Relaxed structures from a DFT study of Sc on Ag's site at the intrinsic stacking fault on (111) in Ag (Fm-3m)

They can include metastable forms, forms that only their symmetry keeps from distorting, and reference structures, such as a clean host or a free molecule. Many lattices were held, and may come from another functional. Learned potentials proposed many of the starting structures, and made any amorphous part.

A periodic cell with the fault and a point defect at one site (131 Ag and 1 Sc atoms), relaxed in r2SCAN:
132
Lattice="8.7106 -5.0291 0 0 10.0582 0 0 0 26.1051" pbc="T T T"
Ag 5.808 -3.354 2.353
Ag 1.452 -0.838 2.356
Ag 4.353 -0.837 2.351
Ag 7.26 -0.839 2.353
Ag 0 1.676 2.356
Ag 2.904 1.676 2.356
Ag 5.806 1.675 2.353
Ag 1.452 4.188 2.351
Ag 4.354 4.19 2.353
Ag 7.261 4.192 2.351
Ag 0 6.707 2.353
Ag 2.904 6.707 2.353
Ag 7.258 -4.191 4.724
Ag 5.802 -1.674 4.716
Ag 8.71 -1.676 4.724
Ag 1.452 0.838 4.721
Ag 4.357 0.839 4.724
Ag 7.259 0.838 4.721
Ag 2.905 3.354 4.724
Ag 5.812 3.356 4.716
Ag 1.452 5.862 4.716
Ag 4.355 5.867 4.721
Ag 0 8.381 4.724
Ag 2.904 8.381 4.724
Ag 4.351 -2.513 7.097
Ag 7.248 -2.508 7.081
Ag -0.001 0 7.089
Ag 2.904 0 7.089
Ag 5.803 0.002 7.097
Ag 1.452 2.515 7.089
Ag 4.366 2.521 7.081
Ag 7.263 2.517 7.097
Ag 0 5.025 7.097
Ag 2.904 5.025 7.097
Ag 5.811 5.031 7.097
Ag 1.452 7.531 7.081
Ag 5.797 -3.343 9.465
Ag 8.7 -3.347 9.453
Ag 4.341 -0.83 9.479
Ag 7.246 -0.835 9.465
Ag 2.914 1.682 9.453
Ag 5.817 1.686 9.465
Ag 1.452 4.174 9.479
Ag 4.368 4.195 9.465
Ag 7.274 4.199 9.479
Ag 0.003 6.692 9.465
Ag 2.9 6.692 9.465
Ag 1.452 9.208 9.453
Ag 7.242 -4.18 11.851
Ag 5.8 -1.672 11.852
Ag 8.693 -1.667 11.851
Sc 1.452 0.838 11.854
Ag 4.372 0.849 11.851
Ag 7.259 0.838 11.851
Ag 2.921 3.362 11.851
Ag 5.815 3.357 11.852
Ag 1.452 5.859 11.852
Ag 4.355 5.867 11.851
Ag 0.001 8.362 11.851
Ag 2.903 8.362 11.851
Ag 5.797 -3.345 14.241
Ag 4.34 -0.829 14.23
Ag 7.247 -0.834 14.241
Ag 5.817 1.684 14.241
Ag 1.452 4.173 14.23
Ag 4.367 4.195 14.241
Ag 7.274 4.2 14.23
Ag 0.002 6.693 14.241
Ag 2.902 6.693 14.241
Ag 8.699 -3.346 14.253
Ag 2.915 1.683 14.253
Ag 1.452 9.206 14.253
Ag 5.805 -1.675 16.609
Ag 8.708 -1.671 16.625
Ag 1.452 0.838 16.616
Ag 4.362 0.838 16.625
Ag 7.259 0.838 16.612
Ag 8.707 3.348 16.625
Ag 2.906 3.359 16.625
Ag 5.81 3.354 16.609
Ag 1.452 5.864 16.609
Ag 4.355 5.867 16.612
Ag 7.253 5.867 16.625
Ag 2.907 8.377 16.625
Ag 4.359 -2.516 18.988
Ag 7.258 -2.514 18.986
Ag 0.001 0 18.985
Ag 2.903 0 18.985
Ag 5.81 -0.003 18.988
Ag 1.452 2.514 18.985
Ag 4.356 2.515 18.986
Ag 7.255 2.513 18.988
Ag 0.001 5.033 18.988
Ag 2.903 5.033 18.988
Ag 5.804 5.026 18.988
Ag 1.452 7.543 18.986
Ag 5.809 -3.354 21.356
Ag 1.452 -0.839 21.354
Ag 4.354 -0.837 21.353
Ag 7.261 -0.839 21.356
Ag 0 1.677 21.354
Ag 2.904 1.677 21.354
Ag 5.806 1.675 21.356
Ag 1.452 4.19 21.353
Ag 4.353 4.19 21.356
Ag 7.26 4.192 21.353
Ag -0.001 6.708 21.356
Ag 2.904 6.708 21.356
Ag 7.259 -4.192 23.724
Ag 2.904 -1.676 23.724
Ag 5.807 -1.676 23.722
Ag 1.452 0.838 23.717
Ag 4.355 0.837 23.724
Ag 7.259 0.838 23.723
Ag 0.001 3.353 23.724
Ag 2.903 3.353 23.724
Ag 5.807 3.353 23.722
Ag 1.452 5.867 23.722
Ag 4.355 5.867 23.723
Ag -0.001 8.383 23.724
Ag 4.355 -2.514 26.091
Ag 7.26 -2.515 26.089
Ag 0.003 0.002 26.09
Ag 2.901 0.002 26.09
Ag 5.807 0 26.091
Ag 1.452 2.511 26.09
Ag 4.354 2.514 26.089
Ag 7.259 2.515 26.091
Ag 0.001 5.029 26.091
Ag 2.903 5.029 26.091
Ag 5.808 5.029 26.091
Ag 1.452 7.545 26.089

A periodic cell with the fault and a point defect at one site (131 Ag and 1 Sc atoms), relaxed in r2SCAN:
132
Lattice="8.7106 -5.0291 0 0 10.0582 0 0 0 26.1051" pbc="T T T"
Ag 7.254 -0.835 2.347
Ag 7.264 4.194 2.347
Ag 2.904 6.699 2.347
Ag 5.807 -3.353 2.352
Ag 8.709 -3.353 2.356
Ag 4.356 -0.839 2.356
Ag 2.904 1.676 2.353
Ag 5.808 1.677 2.356
Ag 1.451 4.192 2.356
Ag 4.356 4.192 2.356
Ag 0 6.705 2.352
Ag 1.451 9.219 2.356
Ag 7.261 -4.189 4.727
Ag 5.804 -1.675 4.727
Ag 8.701 -1.671 4.713
Ag 1.452 0.838 4.72
Ag 4.355 0.838 4.72
Ag 7.256 0.84 4.727
Ag 2.904 3.353 4.72
Ag 5.817 3.358 4.713
Ag 1.451 5.864 4.727
Ag 4.356 5.864 4.727
Ag 0.003 8.383 4.727
Ag 2.904 8.371 4.713
Ag 7.252 -2.508 7.096
Ag 0.01 0.006 7.104
Ag 2.904 -0.012 7.085
Ag 5.797 0.006 7.104
Ag 8.701 0.003 7.096
Ag 1.441 2.521 7.085
Ag 4.366 2.521 7.085
Ag 7.266 2.521 7.096
Ag 2.904 5.017 7.104
Ag 5.817 5.032 7.096
Ag 1.454 7.534 7.096
Ag 4.353 7.534 7.096
Ag 5.807 -3.353 9.474
Ag 8.696 -3.352 9.475
Ag 4.362 -0.851 9.475
Ag 7.259 -0.838 9.476
Sc 2.904 1.676 9.478
Ag 5.821 1.677 9.475
Ag 1.444 4.203 9.475
Ag 4.363 4.203 9.475
Ag 7.259 4.191 9.476
Ag 0 6.705 9.474
Ag 2.904 6.706 9.476
Ag 1.445 9.207 9.475
Ag 2.904 -1.664 11.854
Ag 5.815 -1.68 11.856
Ag 1.439 0.831 11.868
Ag 4.368 0.831 11.868
Ag 7.266 0.833 11.856
Ag 0.011 3.346 11.854
Ag 5.796 3.346 11.854
Ag 8.703 3.349 11.856
Ag 2.904 3.368 11.868
Ag 1.453 5.876 11.856
Ag 4.355 5.876 11.856
Ag 7.252 5.862 11.856
Ag 5.807 -3.353 14.233
Ag 8.705 -3.35 14.247
Ag 4.356 -0.844 14.247
Ag 7.257 -0.837 14.23
Ag 2.904 1.676 14.232
Ag 5.812 1.679 14.247
Ag 1.447 4.194 14.247
Ag 4.36 4.194 14.247
Ag 7.261 4.192 14.23
Ag 0 6.705 14.233
Ag 2.904 6.703 14.23
Ag 1.451 9.214 14.247
Ag 5.809 -1.678 16.613
Ag 8.707 -1.674 16.612
Ag 1.453 0.839 16.61
Ag 4.354 0.839 16.61
Ag 7.261 0.837 16.613
Ag 2.904 3.351 16.61
Ag 5.811 3.355 16.612
Ag 8.708 3.351 16.613
Ag 1.452 5.87 16.613
Ag 4.356 5.87 16.613
Ag 7.256 5.866 16.613
Ag 2.904 8.378 16.612
Ag 4.356 -2.513 18.983
Ag 7.26 -2.516 18.983
Ag 0.001 0 18.978
Ag 2.904 0 18.979
Ag 5.806 0 18.978
Ag 1.452 2.515 18.979
Ag 4.356 2.515 18.979
Ag 7.258 2.513 18.983
Ag 0.002 5.029 18.983
Ag 2.904 5.028 18.978
Ag 5.805 5.029 18.983
Ag 1.451 7.545 18.983
Ag 2.904 1.676 21.344
Ag 5.807 -3.353 21.353
Ag 1.451 -0.837 21.351
Ag 4.356 -0.837 21.351
Ag 7.259 -0.838 21.351
Ag 0.001 1.675 21.351
Ag 5.806 1.675 21.351
Ag 1.453 4.191 21.351
Ag 4.354 4.191 21.351
Ag 7.259 4.191 21.351
Ag 0 6.705 21.353
Ag 2.904 6.705 21.351
Ag 7.259 -4.191 23.721
Ag 2.904 -1.675 23.718
Ag 5.807 -1.676 23.721
Ag 1.455 0.84 23.719
Ag 4.352 0.84 23.719
Ag 7.259 0.838 23.721
Ag 2.904 3.349 23.719
Ag 0.001 3.352 23.718
Ag 5.806 3.352 23.718
Ag 1.452 5.867 23.721
Ag 4.355 5.867 23.721
Ag 0 8.382 23.721
Ag 4.355 -2.513 26.089
Ag 7.26 -2.515 26.089
Ag 0.003 0.002 26.087
Ag 2.904 -0.001 26.092
Ag 5.804 0.002 26.087
Ag 1.451 2.515 26.092
Ag 4.356 2.515 26.092
Ag 7.258 2.514 26.089
Ag 0.001 5.028 26.089
Ag 2.904 5.025 26.087
Ag 5.806 5.028 26.089
Ag 1.452 7.545 26.089

A periodic cell with the fault and a point defect at one site (131 Ag and 1 Sc atoms), relaxed in r2SCAN:
132
Lattice="8.7106 -5.0291 0 0 10.0582 0 0 0 26.1051" pbc="T T T"
Ag 5.798 -3.347 2.34
Ag 1.452 -0.838 2.349
Ag 0 1.677 2.349
Ag 2.913 1.682 2.34
Ag 7.259 4.191 2.349
Ag 0 6.694 2.34
Ag 4.353 -0.837 2.355
Ag 7.259 -0.841 2.355
Ag 5.809 1.677 2.355
Ag 1.452 4.189 2.355
Ag 4.357 4.192 2.355
Ag 2.901 6.706 2.355
Ag 7.248 -4.185 4.712
Ag 2.894 -1.671 4.73
Ag 5.799 -1.673 4.723
Ag 1.463 0.844 4.712
Ag 4.362 0.844 4.723
Ag 7.261 0.829 4.723
Ag 0 3.341 4.73
Ag 2.912 3.356 4.723
Ag 5.817 3.358 4.73
Ag 1.45 5.858 4.723
Ag 4.349 5.873 4.723
Ag 0 8.369 4.712
Ag 4.355 -2.515 7.102
Ag 7.252 -2.502 7.102
Sc 0 0 7.102
Ag 2.918 0 7.102
Ag 5.807 0 7.102
Ag 1.459 2.527 7.102
Ag 4.355 2.515 7.102
Ag 7.252 2.502 7.102
Ag 0 5.029 7.102
Ag 2.904 5.029 7.102
Ag 5.792 5.029 7.102
Ag 1.459 7.531 7.102
Ag 5.817 -3.359 9.474
Ag 1.463 -0.845 9.493
Ag 4.363 -0.844 9.482
Ag 7.26 -0.829 9.482
Ag 0 1.689 9.493
Ag 2.893 1.671 9.474
Ag 5.798 1.673 9.482
Ag 1.45 4.2 9.482
Ag 4.348 4.185 9.482
Ag 7.248 4.184 9.493
Ag 0 6.717 9.474
Ag 2.912 6.702 9.482
Ag 7.26 -4.191 11.86
Ag 2.913 -1.682 11.869
Ag 5.81 -1.677 11.854
Ag 1.451 0.838 11.86
Ag 4.353 0.836 11.854
Ag 7.258 0.841 11.854
Ag 5.798 3.348 11.869
Ag 0 3.363 11.869
Ag 2.901 3.352 11.854
Ag 1.452 5.87 11.854
Ag 4.357 5.865 11.854
Ag 0 8.383 11.86
Ag 5.805 -3.351 14.234
Ag 1.452 -0.838 14.235
Ag 4.357 -0.837 14.238
Ag 7.256 -0.837 14.238
Ag 0 1.676 14.235
Ag 2.906 1.678 14.234
Ag 5.807 1.674 14.238
Ag 1.454 4.192 14.238
Ag 4.353 4.193 14.238
Ag 7.259 4.191 14.235
Ag 0 6.703 14.234
Ag 2.903 6.703 14.238
Ag 7.258 -4.191 16.607
Ag 2.903 -1.676 16.608
Ag 5.809 -1.677 16.612
Ag 1.452 0.839 16.607
Ag 4.354 0.837 16.612
Ag 7.258 0.84 16.612
Ag 0 3.352 16.608
Ag 2.902 3.352 16.612
Ag 5.808 3.353 16.608
Ag 1.452 5.869 16.612
Ag 4.356 5.866 16.612
Ag 0 8.381 16.607
Ag 4.355 -2.514 18.979
Ag 7.26 -2.515 18.98
Ag 0 0 18.973
Ag 2.903 -0.001 18.98
Ag 5.807 0 18.981
Ag 1.45 2.514 18.98
Ag 4.356 2.515 18.979
Ag 7.258 2.516 18.98
Ag 0 5.029 18.979
Ag 2.904 5.029 18.981
Ag 5.808 5.028 18.98
Ag 1.452 7.545 18.98
Ag 5.808 -3.353 21.347
Ag 1.449 -0.836 21.348
Ag 0 1.673 21.348
Ag 2.903 1.676 21.347
Ag 7.262 4.193 21.348
Ag 0 6.707 21.347
Ag 4.355 -0.839 21.35
Ag 7.259 -0.838 21.35
Ag 5.807 1.677 21.35
Ag 1.451 4.191 21.35
Ag 4.356 4.191 21.35
Ag 2.904 6.706 21.35
Ag 7.258 -4.191 23.722
Ag 2.9 -1.675 23.716
Ag 5.809 -1.677 23.718
Ag 1.452 0.838 23.722
Ag 4.354 0.837 23.718
Ag 7.259 0.84 23.718
Ag 0 3.349 23.716
Ag 2.902 3.352 23.718
Ag 5.81 3.355 23.716
Ag 1.452 5.869 23.718
Ag 4.357 5.867 23.718
Ag 0 8.381 23.722
Ag 4.35 -2.512 26.081
Ag 7.258 -2.513 26.09
Ag 0 0 26.088
Ag 2.905 0 26.09
Ag 5.807 0 26.085
Ag 1.452 2.516 26.09
Ag 4.36 2.517 26.081
Ag 7.258 2.514 26.09
Ag 0 5.023 26.081
Ag 2.904 5.029 26.085
Ag 5.806 5.029 26.09
Ag 1.453 7.543 26.09

A periodic cell with the fault and a point defect at one site (131 Ag and 1 Sc atoms), relaxed in r2SCAN:
132
Lattice="8.7106 -5.0291 0 0 10.0582 0 0 0 26.1051" pbc="T T T"
Ag 5.807 -3.353 2.359
Ag 8.695 -3.353 2.359
Ag 4.363 -0.852 2.359
Ag 7.259 -0.838 2.359
Sc 2.904 1.676 2.359
Ag 5.823 1.676 2.359
Ag 1.444 4.204 2.359
Ag 4.363 4.204 2.359
Ag 7.259 4.191 2.359
Ag 0 6.705 2.359
Ag 2.904 6.705 2.359
Ag 1.444 9.206 2.359
Ag 2.904 -1.665 4.733
Ag 5.817 -1.68 4.739
Ag 7.267 0.832 4.739
Ag 0.01 3.347 4.733
Ag 5.797 3.347 4.733
Ag 8.701 3.349 4.739
Ag 1.454 5.877 4.739
Ag 4.354 5.877 4.739
Ag 7.251 5.861 4.739
Ag 1.44 0.831 4.753
Ag 4.367 0.831 4.753
Ag 2.904 3.366 4.753
Ag 4.356 -2.511 7.11
Ag 7.261 -2.517 7.11
Ag 2.904 0 7.116
Ag 5.818 -0.006 7.124
Ag 1.452 2.515 7.116
Ag 4.355 2.515 7.116
Ag 7.257 2.512 7.11
Ag 0.003 5.028 7.11
Ag 2.904 5.041 7.124
Ag 5.804 5.028 7.11
Ag 8.7 5.023 7.124
Ag 1.451 7.547 7.11
Ag 5.807 -3.353 9.486
Ag 8.709 -3.353 9.481
Ag 4.356 -0.839 9.481
Ag 7.264 -0.841 9.49
Ag 2.904 1.676 9.483
Ag 5.808 1.676 9.481
Ag 1.451 4.192 9.481
Ag 4.356 4.192 9.481
Ag 7.254 4.188 9.49
Ag 0 6.705 9.486
Ag 2.904 6.711 9.49
Ag 1.451 9.219 9.481
Ag 7.26 -4.19 11.856
Ag 2.904 -1.673 11.858
Ag 5.806 -1.675 11.856
Ag 1.451 0.838 11.852
Ag 4.356 0.838 11.852
Ag 7.257 0.839 11.856
Ag 0.003 3.351 11.858
Ag 2.904 3.353 11.852
Ag 5.804 3.351 11.858
Ag 1.452 5.866 11.856
Ag 4.355 5.866 11.856
Ag 0.001 8.383 11.856
Ag 5.807 -3.353 14.233
Ag 1.451 -0.837 14.233
Ag 4.356 -0.837 14.233
Ag 7.26 -0.839 14.232
Ag 0.001 1.675 14.233
Ag 2.904 1.676 14.226
Ag 5.806 1.675 14.233
Ag 1.454 4.191 14.233
Ag 4.354 4.191 14.233
Ag 7.258 4.19 14.232
Ag 0 6.705 14.233
Ag 2.904 6.706 14.232
Ag 7.259 -4.192 16.605
Ag 2.904 -1.675 16.602
Ag 5.808 -1.676 16.605
Ag 1.455 0.84 16.604
Ag 4.352 0.84 16.604
Ag 7.259 0.837 16.605
Ag 2.904 3.349 16.604
Ag 0.001 3.352 16.602
Ag 5.806 3.352 16.602
Ag 1.452 5.868 16.605
Ag 4.355 5.868 16.605
Ag -0.001 8.382 16.605
Ag 4.355 -2.513 18.972
Ag 7.26 -2.515 18.972
Ag 0.003 0.002 18.97
Ag 2.904 0 18.976
Ag 5.804 0.002 18.97
Ag 1.451 2.515 18.976
Ag 4.356 2.515 18.976
Ag 7.257 2.514 18.972
Ag 0.001 5.028 18.972
Ag 2.904 5.026 18.97
Ag 5.806 5.028 18.972
Ag 1.452 7.545 18.972
Ag 5.807 -3.353 21.339
Ag 8.709 -3.352 21.344
Ag 4.356 -0.84 21.344
Ag 7.253 -0.835 21.335
Ag 2.904 1.676 21.342
Ag 5.808 1.677 21.344
Ag 1.451 4.192 21.344
Ag 4.356 4.192 21.344
Ag 7.264 4.194 21.335
Ag 0 6.705 21.339
Ag 2.904 6.699 21.335
Ag 1.451 9.219 21.344
Ag 7.261 -4.189 23.714
Ag 5.804 -1.675 23.714
Ag 8.7 -1.67 23.7
Ag 1.452 0.838 23.708
Ag 4.355 0.838 23.708
Ag 7.257 0.84 23.714
Ag 2.904 3.353 23.708
Ag 5.818 3.359 23.7
Ag 1.451 5.864 23.714
Ag 4.356 5.864 23.714
Ag 0.003 8.383 23.714
Ag 2.904 8.369 23.7
Ag 7.251 -2.508 26.084
Ag 0.01 0.006 26.09
Ag 2.904 -0.014 26.07
Ag 5.797 0.006 26.09
Ag 8.701 0.003 26.084
Ag 1.44 2.521 26.07
Ag 4.367 2.521 26.07
Ag 7.266 2.521 26.084
Ag 2.904 5.018 26.09
Ag 5.816 5.032 26.084
Ag 1.454 7.534 26.084
Ag 4.354 7.534 26.084

A periodic cell with the fault and a point defect at one site (131 Ag and 1 Sc atoms), relaxed in r2SCAN:
132
Lattice="8.7106 -5.0291 0 0 10.0582 0 0 0 26.1051" pbc="T T T"
Ag 5.817 -3.358 2.361
Ag 1.464 -0.845 2.381
Ag 4.363 -0.845 2.368
Ag 7.261 -0.829 2.368
Ag 0 1.69 2.381
Ag 2.894 1.671 2.361
Ag 5.798 1.673 2.368
Ag 1.45 4.201 2.368
Ag 4.348 4.185 2.368
Ag 7.247 4.184 2.381
Ag 0 6.717 2.361
Ag 2.913 6.702 2.368
Ag 7.259 -4.191 4.744
Ag 5.81 -1.677 4.737
Ag 1.452 0.838 4.744
Ag 4.353 0.836 4.737
Ag 7.258 0.841 4.737
Ag 2.9 3.352 4.737
Ag 1.453 5.871 4.737
Ag 4.358 5.865 4.737
Ag 0 8.382 4.744
Ag 2.914 -1.682 4.752
Ag 5.797 3.347 4.752
Ag 0 3.365 4.752
Ag 4.361 -2.518 7.117
Ag 7.258 -2.513 7.108
Ag 0 0 7.11
Ag 2.905 0 7.108
Ag 5.807 0 7.113
Ag 1.452 2.516 7.108
Ag 4.35 2.512 7.117
Ag 7.258 2.513 7.108
Ag 0 5.035 7.117
Ag 2.904 5.029 7.113
Ag 5.806 5.029 7.108
Ag 1.453 7.543 7.108
Ag 5.81 -3.354 9.483
Ag 1.452 -0.838 9.476
Ag 4.354 -0.838 9.48
Ag 7.259 -0.84 9.48
Ag 0 1.677 9.476
Ag 2.901 1.675 9.483
Ag 5.808 1.677 9.48
Ag 1.452 4.189 9.48
Ag 4.357 4.192 9.48
Ag 7.259 4.191 9.476
Ag 0 6.709 9.483
Ag 2.902 6.706 9.48
Ag 7.261 -4.192 11.852
Ag 2.903 -1.676 11.854
Ag 5.807 -1.676 11.852
Ag 1.449 0.837 11.852
Ag 4.355 0.838 11.852
Ag 7.259 0.838 11.852
Ag 0 3.352 11.854
Ag 2.904 3.353 11.852
Ag 5.808 3.353 11.854
Ag 1.452 5.867 11.852
Ag 4.355 5.867 11.852
Ag 0 8.384 11.852
Ag 5.808 -3.353 14.227
Ag 1.449 -0.837 14.228
Ag 4.355 -0.838 14.229
Ag 7.259 -0.838 14.229
Ag 0 1.674 14.228
Ag 2.903 1.676 14.227
Ag 5.807 1.676 14.229
Ag 1.452 4.191 14.229
Ag 4.355 4.191 14.229
Ag 7.261 4.192 14.228
Ag 0 6.707 14.227
Ag 2.904 6.705 14.229
Ag 7.259 -4.191 16.604
Ag 2.901 -1.675 16.598
Ag 5.808 -1.677 16.6
Ag 1.452 0.838 16.604
Ag 4.354 0.838 16.6
Ag 7.259 0.84 16.6
Ag 0 3.35 16.598
Ag 2.902 3.352 16.6
Ag 5.81 3.354 16.598
Ag 1.452 5.869 16.6
Ag 4.357 5.867 16.6
Ag 0 8.381 16.604
Ag 4.35 -2.512 18.963
Ag 7.258 -2.513 18.972
Ag 0 0 18.97
Ag 2.905 0 18.972
Ag 5.807 0 18.967
Ag 1.453 2.516 18.972
Ag 4.361 2.518 18.963
Ag 7.258 2.513 18.972
Ag 0 5.023 18.963
Ag 2.904 5.029 18.967
Ag 5.806 5.029 18.972
Ag 1.452 7.542 18.972
Ag 5.797 -3.347 21.329
Ag 1.452 -0.838 21.337
Ag 4.353 -0.836 21.343
Ag 7.258 -0.841 21.343
Ag 0 1.677 21.337
Ag 2.914 1.682 21.329
Ag 5.81 1.677 21.343
Ag 1.453 4.188 21.343
Ag 4.358 4.193 21.343
Ag 7.259 4.191 21.337
Ag 0 6.693 21.329
Ag 2.9 6.706 21.343
Ag 7.247 -4.184 23.7
Ag 2.894 -1.671 23.719
Ag 5.798 -1.673 23.713
Ag 1.464 0.845 23.7
Ag 4.363 0.845 23.713
Ag 7.261 0.828 23.713
Ag 0 3.341 23.719
Ag 2.913 3.356 23.713
Ag 5.817 3.358 23.719
Ag 1.45 5.858 23.713
Ag 4.348 5.874 23.713
Ag 0 8.368 23.7
Ag 4.355 -2.515 26.093
Ag 7.251 -2.501 26.093
Sc 0 0 26.093
Ag 2.919 0 26.093
Ag 5.807 0 26.093
Ag 1.46 2.528 26.093
Ag 4.355 2.515 26.093
Ag 7.251 2.501 26.093
Ag 0 5.029 26.093
Ag 2.904 5.029 26.093
Ag 5.792 5.029 26.093
Ag 1.46 7.53 26.093
